Relaxed structures: I4/mcm W5Si3(110) on R-3c Ni3C(01-12)

2 cells of W5Si3(110) on 3 of Ni3C(01-12), with [001] along [01-1-1]; the film is strained by +1.6% and +0.5% in the plane and −0.6% along its normal. The learned potential PET-MAD placed the film on the substrate, for up to three pairs of terminations. DFT then relaxed up to 6 Å on each side of the interface, with the rest of the substrate held and the rest of the film rigid, and the same atoms of each slab alone.

The interface (24 C, 72 Ni, 24 Si and 40 W atoms), relaxed in r2SCAN+rVV10:
160
Lattice="0 5.0039 0 -13.644 0 0 0 0 40.32" pbc="T T F"
Ni -9.815 0.146 7.117
Ni -5.267 0.146 7.117
Ni -0.719 0.146 7.117
Ni -10.649 2.644 7.117
Ni -6.101 2.644 7.117
Ni -1.553 2.644 7.117
C -13.607 1.788 7.419
C -9.059 1.788 7.419
C -4.511 1.788 7.419
C -11.403 4.29 7.422
C -6.855 4.29 7.422
C -2.307 4.29 7.422
Ni -12.12 0.881 7.991
Ni -7.572 0.881 7.991
Ni -3.024 0.881 7.991
Ni -12.892 3.384 7.991
Ni -8.344 3.384 7.991
Ni -3.796 3.384 7.991
Ni -9.852 1.56 9.166
Ni -5.304 1.56 9.166
Ni -0.756 1.56 9.166
Ni -10.611 4.061 9.166
Ni -6.063 4.061 9.166
Ni -1.515 4.061 9.166
Ni -12.104 2.212 10.233
Ni -7.556 2.212 10.233
Ni -3.008 2.212 10.233
Ni -12.908 4.713 10.232
Ni -8.36 4.713 10.232
Ni -3.812 4.713 10.232
C -13.636 1.322 10.825
C -9.088 1.322 10.825
C -4.54 1.322 10.825
C -11.376 3.824 10.825
C -6.828 3.824 10.825
C -2.28 3.824 10.825
Ni -10.623 0.426 11.411
Ni -6.075 0.426 11.411
Ni -1.527 0.426 11.411
Ni -9.841 2.928 11.411
Ni -5.293 2.928 11.411
Ni -0.745 2.928 11.411
Ni -12.851 1.088 12.491
Ni -8.303 1.088 12.491
Ni -3.755 1.088 12.491
Ni -12.163 3.59 12.491
Ni -7.615 3.59 12.491
Ni -3.067 3.59 12.491
Ni -10.629 1.761 13.583
Ni -6.082 1.761 13.583
Ni -1.534 1.761 13.583
Ni -9.836 4.263 13.583
Ni -5.288 4.263 13.583
Ni -0.741 4.263 13.583
C -9.085 0.874 14.15
C -2.273 3.364 14.139
C -13.636 0.861 14.185
C -4.567 0.862 14.158
C -11.371 3.372 14.181
C -6.815 3.375 14.186
Ni -3.85 2.498 14.65
Ni -2.994 5 14.658
Ni -12.915 2.477 14.752
Ni -8.334 2.474 14.759
Ni -12.093 4.976 14.793
Ni -7.574 4.969 14.763
Ni -9.832 0.745 15.824
Ni -5.416 0.689 15.813
Ni -1.488 3.162 15.799
Ni -0.767 0.577 15.861
Ni -10.601 3.062 15.853
Ni -6.099 3.152 15.915
Ni -3.078 1.34 16.72
Ni -3.844 3.866 16.702
Ni -12.246 1.363 17.001
Ni -12.95 3.796 17.004
Ni -8.341 3.839 16.959
Ni -7.633 1.348 17.076
C -4.52 0.454 17.405
C -2.426 2.926 17.373
C -9.15 0.455 17.559
C -11.392 2.917 17.578
C -0.033 0.37 17.669
C -6.875 2.957 17.66
Ni -10.761 4.661 17.689
Ni -0.958 1.939 17.965
Ni -5.42 1.886 18.181
Ni -1.522 4.349 18.168
Ni -5.837 4.411 18.205
Ni -9.943 1.998 18.406
Ni -3.601 0.334 19.014
Ni -3.318 2.894 19.009
Ni -8.926 4.671 19.272
Ni -11.824 3.508 19.352
Ni -13.612 0.456 19.645
Ni -7.146 2.916 19.603
Si -6.891 0.578 19.796
Si -0.291 2.925 19.832
Si -3.593 1.648 20.85
W -4.977 4.126 20.849
Si -10.384 4.225 20.936
W -2.176 4.245 20.939
W -11.719 1.651 20.957
W -9.026 1.7 20.954
W -5.97 1.744 21.842
W -12.793 4.177 21.841
W -7.98 4.187 21.84
W -1.161 1.628 21.853
W -3.559 0.429 23.21
Si -12.692 1.632 23.241
Si -8.081 1.717 23.241
W -10.403 2.929 23.231
W -3.566 2.924 23.206
Si -1.254 4.135 23.243
Si -5.857 4.225 23.204
W -10.369 0.421 23.26
W -5.958 1.682 24.573
W -1.178 1.672 24.571
W -12.768 4.172 24.579
W -7.998 4.185 24.569
Si -3.569 1.681 25.478
Si -10.386 4.162 25.497
W -11.764 1.679 25.594
W -9.014 1.676 25.595
W -4.942 4.181 25.594
W -2.192 4.178 25.595
Si -6.979 0.427 26.589
Si -0.157 0.426 26.59
Si -6.979 2.929 26.59
Si -0.157 2.929 26.589
W -4.944 1.677 27.588
W -2.194 1.678 27.586
W -11.766 4.179 27.588
W -9.016 4.18 27.586
Si -10.389 1.678 27.701
Si -3.567 4.18 27.701
W -12.792 1.676 28.616
W -7.988 1.679 28.616
W -5.97 4.178 28.616
W -1.166 4.181 28.616
W -10.411 0.431 29.927
W -3.55 0.422 29.93
Si -5.871 1.688 29.945
Si -1.264 1.663 29.944
W -10.372 2.924 29.93
W -3.589 2.933 29.927
Si -12.693 4.19 29.945
Si -8.086 4.165 29.944
W -8.009 1.558 31.353
W -12.773 1.796 31.355
W -1.187 4.06 31.353
W -5.951 4.298 31.355
W -2.192 1.641 32.219
W -4.947 1.704 32.22
W -9.014 4.143 32.219
W -11.769 4.206 32.22
Si -10.389 1.671 32.323
Si -3.567 4.173 32.323
Si -0.158 0.421 33.243
Si -6.98 2.923 33.243

The strained slab of I4/mcm W5Si3(110) alone (24 Si and 40 W atoms), relaxed in r2SCAN+rVV10:
64
Lattice="0 5.0039 0 -13.644 0 0 0 0 26.88" pbc="T T F"
Si -6.968 0.426 6.82
Si -0.146 2.928 6.82
Si -3.557 1.676 7.659
Si -10.379 4.178 7.659
W -8.994 1.646 7.85
W -11.764 1.707 7.85
W -2.172 4.148 7.85
W -4.942 4.209 7.85
W -1.153 1.546 8.685
W -5.962 1.808 8.685
W -7.975 4.048 8.685
W -12.784 4.31 8.685
W -10.352 0.414 10.068
W -3.584 0.438 10.068
Si -12.682 1.683 10.101
Si -8.077 1.671 10.101
W -10.406 2.939 10.068
W -3.53 2.916 10.068
Si -5.86 4.184 10.101
Si -1.255 4.173 10.101
W -5.941 1.684 11.411
W -1.174 1.67 11.411
W -12.763 4.186 11.411
W -7.996 4.172 11.411
Si -3.558 1.677 12.336
Si -10.38 4.179 12.336
W -11.754 1.678 12.442
W -9.003 1.676 12.443
W -4.932 4.181 12.442
W -2.181 4.178 12.443
Si -6.968 0.427 13.437
Si -0.146 0.426 13.438
Si -6.968 2.928 13.438
Si -0.146 2.929 13.437
W -4.933 1.677 14.436
W -2.183 1.678 14.434
W -11.755 4.179 14.436
W -9.005 4.18 14.434
Si -10.379 1.678 14.549
Si -3.557 4.18 14.549
W -12.781 1.676 15.463
W -7.977 1.679 15.464
W -5.959 4.178 15.463
W -1.155 4.181 15.464
W -10.4 0.43 16.775
W -3.539 0.421 16.778
Si -5.861 1.688 16.793
Si -1.254 1.663 16.792
W -10.361 2.923 16.778
W -3.578 2.933 16.775
Si -12.682 4.19 16.793
Si -8.076 4.165 16.792
W -7.998 1.558 18.201
W -12.763 1.796 18.203
W -1.176 4.06 18.201
W -5.941 4.298 18.203
W -2.181 1.641 19.067
W -4.937 1.704 19.068
W -9.003 4.143 19.067
W -11.759 4.206 19.068
Si -10.378 1.671 19.171
Si -3.556 4.173 19.171
Si -0.147 0.421 20.09
Si -6.969 2.923 20.09

The interface (24 C, 72 Ni, 24 Si and 40 W atoms), relaxed in r2SCAN+rVV10:
160
Lattice="0 5.0039 0 -13.644 0 0 0 0 40.32" pbc="T T F"
Ni -9.815 0.146 7.241
Ni -5.267 0.146 7.241
Ni -0.719 0.146 7.241
Ni -10.649 2.644 7.241
Ni -6.101 2.644 7.241
Ni -1.553 2.644 7.241
C -13.607 1.788 7.543
C -9.059 1.788 7.543
C -4.511 1.788 7.543
C -11.403 4.29 7.546
C -6.855 4.29 7.546
C -2.307 4.29 7.546
Ni -12.12 0.881 8.115
Ni -7.572 0.881 8.115
Ni -3.024 0.881 8.115
Ni -12.892 3.384 8.115
Ni -8.344 3.384 8.115
Ni -3.796 3.384 8.115
Ni -9.852 1.56 9.29
Ni -5.304 1.56 9.29
Ni -0.756 1.56 9.29
Ni -10.611 4.061 9.29
Ni -6.063 4.061 9.29
Ni -1.515 4.061 9.29
Ni -12.104 2.212 10.357
Ni -7.556 2.212 10.357
Ni -3.008 2.212 10.357
Ni -12.908 4.713 10.356
Ni -8.36 4.713 10.356
Ni -3.812 4.713 10.356
C -13.636 1.322 10.949
C -9.088 1.322 10.949
C -4.54 1.322 10.949
C -11.376 3.824 10.949
C -6.828 3.824 10.949
C -2.28 3.824 10.949
Ni -10.623 0.426 11.535
Ni -6.075 0.426 11.535
Ni -1.527 0.426 11.535
Ni -9.841 2.928 11.535
Ni -5.293 2.928 11.535
Ni -0.745 2.928 11.535
Ni -12.851 1.088 12.615
Ni -8.303 1.088 12.615
Ni -3.755 1.088 12.615
Ni -12.163 3.59 12.615
Ni -7.615 3.59 12.615
Ni -3.067 3.59 12.615
Ni -10.629 1.761 13.707
Ni -6.082 1.761 13.707
Ni -1.534 1.761 13.707
Ni -9.836 4.263 13.707
Ni -5.288 4.263 13.707
Ni -0.741 4.263 13.707
C -9.105 0.859 14.275
C -4.533 0.865 14.297
C -0.036 0.866 14.338
C -11.376 3.364 14.305
C -6.825 3.358 14.257
C -2.24 3.371 14.335
Ni -8.406 2.504 14.777
Ni -12.123 4.998 14.815
Ni -7.52 5.002 14.753
Ni -12.92 2.472 14.864
Ni -3.766 2.466 14.871
Ni -2.987 4.99 14.881
Ni -9.999 0.646 15.889
Ni -5.936 3.164 15.867
Ni -5.306 0.68 15.993
Ni -10.669 3.196 16.011
Ni -0.765 0.735 16.089
Ni -1.512 3.201 16.092
Ni -7.592 1.294 16.792
Ni -8.312 3.842 16.828
Ni -12.851 3.929 16.839
Ni -3.748 3.901 17.014
Ni -3.038 1.332 17.14
C -6.769 2.791 17.425
C -9.132 0.376 17.483
Ni -12.187 1.422 17.507
C -4.573 0.454 17.696
C -0.029 0.339 17.841
C -2.385 2.942 17.778
Ni -9.751 2.062 17.854
C -11.448 3.139 17.856
Ni -5.952 4.263 18.151
Ni -0.865 1.989 18.422
Ni -1.587 4.516 18.545
Ni -5.682 1.703 18.584
Ni -10.481 4.653 18.584
Ni -8.074 0.186 18.989
Ni -7.81 2.717 18.962
Ni -12.857 4.045 19.111
Ni -3.538 2.696 19.289
Ni -3.983 0.149 19.44
Ni -11.02 2.518 19.667
W -12.916 1.213 20.584
Si -0.734 3.584 20.604
W -6.018 3.82 20.638
W -2.017 1.206 20.704
Si -7.322 1.369 20.683
W -8.987 3.799 20.772
W -4.951 1.397 21.493
W -9.867 1.199 21.553
W -3.063 3.835 21.567
W -11.878 3.884 21.567
W -0.633 0.021 22.931
Si -11.989 1.325 22.915
W -7.462 0.051 22.97
Si -2.946 1.294 22.994
W -7.47 2.544 22.98
W -0.646 2.527 22.969
Si -9.793 3.776 23.043
Si -5.161 3.826 22.959
W -9.869 1.286 24.301
W -5.074 1.313 24.303
W -11.922 3.792 24.319
W -3.03 3.808 24.315
Si -7.467 1.295 25.232
Si -0.647 3.815 25.223
W -12.899 1.289 25.307
W -2.006 1.299 25.325
W -8.836 3.804 25.345
W -6.073 3.81 25.319
Si -10.87 0.047 26.33
Si -4.049 0.046 26.331
Si -10.871 2.549 26.331
Si -4.048 2.549 26.33
W -8.835 1.297 27.329
W -6.086 1.298 27.327
W -12.908 3.8 27.327
W -2.014 3.799 27.329
Si -0.637 1.298 27.442
Si -7.459 3.8 27.442
W -11.878 1.297 28.352
W -3.042 1.298 28.352
W -9.864 3.8 28.352
W -5.056 3.799 28.352
W -7.461 0.05 29.659
W -0.637 0.042 29.658
Si -9.763 1.295 29.711
Si -5.157 1.294 29.71
W -7.459 2.544 29.658
W -0.639 2.552 29.659
Si -11.979 3.796 29.71
Si -2.941 3.797 29.711
W -11.934 1.296 31.088
W -2.988 1.297 31.084
W -9.81 3.799 31.084
W -5.112 3.798 31.088
W -8.834 1.297 32.026
W -6.081 1.292 32.029
Si -0.636 1.295 32.029
W -12.903 3.794 32.029
Si -7.458 3.797 32.029
W -2.012 3.798 32.026
Si -10.872 0.047 33.111
Si -4.043 0.046 33.117
Si -10.865 2.548 33.117
Si -4.05 2.549 33.111

The strained slab of I4/mcm W5Si3(110) alone (24 Si and 40 W atoms), relaxed in r2SCAN+rVV10:
64
Lattice="0 5.0039 0 -13.644 0 0 0 0 25.6" pbc="T T F"
Si -7.472 1.298 6.468
Si -0.65 3.8 6.468
W -13.019 1.299 6.745
W -1.927 1.299 6.744
W -8.749 3.801 6.744
W -6.197 3.801 6.745
W -9.855 1.299 7.562
W -5.088 1.3 7.563
W -11.91 3.802 7.563
W -3.033 3.801 7.562
W -0.649 0.042 8.925
W -7.471 0.055 8.926
Si -11.972 1.3 8.935
Si -2.971 1.299 8.936
W -7.471 2.544 8.925
W -0.649 2.557 8.926
Si -9.793 3.801 8.936
Si -5.15 3.802 8.935
W -9.858 1.3 10.263
W -5.086 1.299 10.263
W -11.908 3.801 10.263
W -3.036 3.802 10.263
Si -7.473 1.3 11.197
Si -0.65 3.802 11.197
W -12.909 1.3 11.273
W -2.034 1.299 11.274
W -8.857 3.801 11.274
W -6.087 3.801 11.273
Si -10.883 0.049 12.295
Si -4.061 0.049 12.297
Si -10.883 2.551 12.297
Si -4.061 2.551 12.295
W -8.848 1.299 13.294
W -6.098 1.3 13.292
W -12.92 3.802 13.292
W -2.026 3.801 13.294
Si -0.649 1.3 13.408
Si -7.471 3.802 13.408
W -11.89 1.299 14.317
W -3.054 1.3 14.318
W -9.876 3.802 14.318
W -5.069 3.801 14.317
W -0.649 0.044 15.624
W -7.473 0.052 15.624
W -7.471 2.546 15.624
W -0.651 2.554 15.624
Si -9.775 1.297 15.676
Si -5.17 1.296 15.676
Si -11.992 3.798 15.676
Si -2.954 3.799 15.676
W -3 1.299 17.05
W -9.822 3.801 17.05
W -11.946 1.298 17.053
W -5.124 3.8 17.053
W -8.846 1.299 17.991
W -6.094 1.294 17.994
Si -0.648 1.297 17.995
W -12.915 3.796 17.994
Si -7.47 3.799 17.995
W -2.024 3.801 17.991
Si -10.884 0.049 19.076
Si -4.055 0.048 19.082
Si -10.877 2.55 19.082
Si -4.062 2.551 19.076

The interface (24 C, 72 Ni, 24 Si and 40 W atoms), relaxed in r2SCAN+rVV10:
160
Lattice="0 5.0039 0 -13.644 0 0 0 0 40.32" pbc="T T F"
Ni -9.815 0.146 7.403
Ni -5.267 0.146 7.403
Ni -0.719 0.146 7.403
Ni -10.649 2.644 7.403
Ni -6.101 2.644 7.403
Ni -1.553 2.644 7.403
C -13.607 1.788 7.705
C -9.059 1.788 7.705
C -4.511 1.788 7.705
C -11.403 4.29 7.708
C -6.855 4.29 7.708
C -2.307 4.29 7.708
Ni -12.12 0.881 8.277
Ni -7.572 0.881 8.277
Ni -3.024 0.881 8.277
Ni -12.892 3.384 8.277
Ni -8.344 3.384 8.277
Ni -3.796 3.384 8.277
Ni -9.852 1.56 9.453
Ni -5.304 1.56 9.453
Ni -0.756 1.56 9.453
Ni -10.611 4.061 9.452
Ni -6.063 4.061 9.452
Ni -1.515 4.061 9.452
Ni -12.104 2.212 10.519
Ni -7.556 2.212 10.519
Ni -3.008 2.212 10.519
Ni -12.908 4.713 10.518
Ni -8.36 4.713 10.518
Ni -3.812 4.713 10.518
C -13.636 1.322 11.111
C -9.088 1.322 11.111
C -4.54 1.322 11.111
C -11.376 3.824 11.111
C -6.828 3.824 11.111
C -2.28 3.824 11.111
Ni -10.623 0.426 11.697
Ni -6.075 0.426 11.697
Ni -1.527 0.426 11.697
Ni -9.841 2.928 11.697
Ni -5.293 2.928 11.697
Ni -0.745 2.928 11.697
Ni -12.851 1.088 12.777
Ni -8.303 1.088 12.777
Ni -3.755 1.088 12.777
Ni -12.163 3.59 12.777
Ni -7.615 3.59 12.777
Ni -3.067 3.59 12.777
Ni -10.629 1.761 13.869
Ni -6.082 1.761 13.869
Ni -1.534 1.761 13.869
Ni -9.836 4.263 13.869
Ni -5.288 4.263 13.869
Ni -0.741 4.263 13.869
C -6.827 3.354 14.438
C -2.265 3.358 14.437
C -9.101 0.869 14.458
C -4.571 0.861 14.492
C -0.004 0.872 14.457
C -11.346 3.373 14.478
Ni -2.996 4.985 14.944
Ni -12.908 2.5 14.98
Ni -8.387 2.496 15.017
Ni -3.833 2.505 14.973
Ni -12.098 4.999 14.993
Ni -7.544 4.977 14.967
Ni -9.932 0.678 16.131
Ni -6.011 3.129 16.09
Ni -1.421 3.229 16.103
Ni -5.293 0.626 16.227
Ni -0.774 0.69 16.154
Ni -10.586 3.238 16.209
Ni -3.037 1.324 16.947
Ni -7.568 1.193 17.037
Ni -12.213 1.472 17.127
Ni -12.895 3.948 17.115
Ni -3.655 3.954 17.154
Ni -8.24 3.836 17.276
C -9.087 0.433 17.742
C -6.705 2.639 17.746
C -2.279 2.89 17.673
C -13.59 0.479 17.859
C -11.49 3.035 17.862
C -4.426 0.498 17.973
Ni -5.809 4.097 18.322
Ni -10.14 1.861 18.426
Ni -0.923 1.944 18.508
Ni -1.387 4.425 18.597
Ni -10.387 4.42 18.687
Ni -5.69 1.508 18.997
Ni -3.418 2.219 19.047
Ni -7.917 2.251 19.134
Ni -12.637 0.645 19.473
Ni -12.452 3.216 19.469
Ni -4.018 4.765 19.768
Ni -7.449 4.766 19.892
Si -9.355 0.902 20.417
Si -2.114 0.891 20.381
Si -9.289 3.367 20.431
Si -2.229 3.379 20.508
Si -12.586 2.028 21.367
W -7.057 2.126 21.447
W -4.419 2.122 21.426
Si -5.728 4.636 21.372
W -11.238 4.571 21.487
W -0.258 4.566 21.497
W -10.225 2.103 22.486
W -1.286 2.09 22.499
W -8.127 4.626 22.47
W -3.378 4.646 22.454
W -12.575 0.852 23.794
W -5.755 0.862 23.79
Si -8.049 2.128 23.798
Si -3.468 2.129 23.794
W -12.578 3.342 23.796
W -5.753 3.382 23.792
Si -10.277 4.607 23.821
Si -1.239 4.606 23.823
W -10.171 2.107 25.182
W -1.34 2.106 25.183
W -8.143 4.616 25.171
W -3.371 4.614 25.174
Si -12.577 2.109 26.063
Si -5.755 4.611 26.063
W -7.128 2.11 26.176
W -4.378 2.107 26.177
W -11.2 4.609 26.177
W -0.306 4.611 26.176
Si -9.165 0.857 27.172
Si -2.343 0.858 27.171
Si -9.165 3.36 27.171
Si -2.343 3.359 27.172
W -11.203 2.109 28.165
W -0.306 2.108 28.166
W -7.128 4.61 28.166
W -4.381 4.611 28.165
Si -5.753 2.11 28.261
Si -12.575 4.612 28.261
W -8.14 2.109 29.201
W -3.365 2.108 29.203
W -10.187 4.61 29.203
W -1.318 4.611 29.201
W -12.577 0.847 30.523
W -5.755 0.868 30.52
Si -10.244 2.106 30.512
Si -1.262 2.105 30.511
W -5.755 3.349 30.523
W -12.577 3.37 30.52
Si -8.084 4.607 30.511
Si -3.422 4.608 30.512
W -8.071 2.109 31.877
W -3.436 2.108 31.878
W -10.258 4.61 31.878
W -1.249 4.611 31.877
W -11.324 2.104 32.707
W -0.195 2.106 32.711
W -7.017 4.608 32.711
W -4.502 4.606 32.707
Si -5.753 2.102 32.951
Si -12.575 4.604 32.951

The strained slab of I4/mcm W5Si3(110) alone (24 Si and 40 W atoms), relaxed in r2SCAN+rVV10:
64
Lattice="0 5.0039 0 -13.644 0 0 0 0 25.6" pbc="T T F"
Si -9.186 0.846 6.581
Si -2.364 0.846 6.581
Si -9.186 3.348 6.581
Si -2.364 3.348 6.581
Si -12.597 2.097 7.526
Si -5.775 4.599 7.526
W -7.139 2.097 7.638
W -4.411 2.097 7.638
W -11.233 4.599 7.638
W -0.318 4.599 7.638
W -10.245 2.097 8.594
W -1.305 2.097 8.594
W -8.127 4.599 8.594
W -3.423 4.599 8.594
W -5.775 0.838 9.936
W -12.598 0.855 9.936
Si -8.069 2.096 9.941
Si -3.482 2.097 9.941
W -12.597 3.34 9.936
W -5.776 3.357 9.936
Si -10.304 4.599 9.941
Si -1.247 4.598 9.941
W -10.196 2.096 11.284
W -1.355 2.098 11.284
W -8.177 4.6 11.284
W -3.374 4.598 11.284
Si -12.598 2.098 12.194
Si -5.776 4.6 12.194
W -7.149 2.099 12.307
W -4.399 2.096 12.308
W -11.221 4.598 12.308
W -0.327 4.6 12.307
Si -9.186 0.846 13.303
Si -2.364 0.847 13.302
Si -9.186 3.349 13.302
Si -2.364 3.348 13.303
W -11.224 2.098 14.297
W -0.327 2.097 14.297
W -7.149 4.599 14.297
W -4.402 4.6 14.297
Si -5.774 2.099 14.392
Si -12.596 4.601 14.392
W -8.161 2.098 15.332
W -3.386 2.097 15.334
W -10.208 4.599 15.334
W -1.339 4.6 15.332
Si -10.265 2.095 16.643
Si -1.283 2.094 16.642
Si -8.105 4.596 16.642
Si -3.443 4.597 16.643
W -12.598 0.836 16.654
W -5.776 0.857 16.651
W -5.776 3.338 16.654
W -12.598 3.359 16.651
W -8.092 2.098 18.008
W -3.457 2.097 18.009
W -10.279 4.599 18.009
W -1.27 4.6 18.008
W -11.345 2.093 18.839
W -0.216 2.095 18.842
W -7.038 4.597 18.842
W -4.523 4.595 18.839
Si -5.774 2.091 19.082
Si -12.596 4.593 19.082
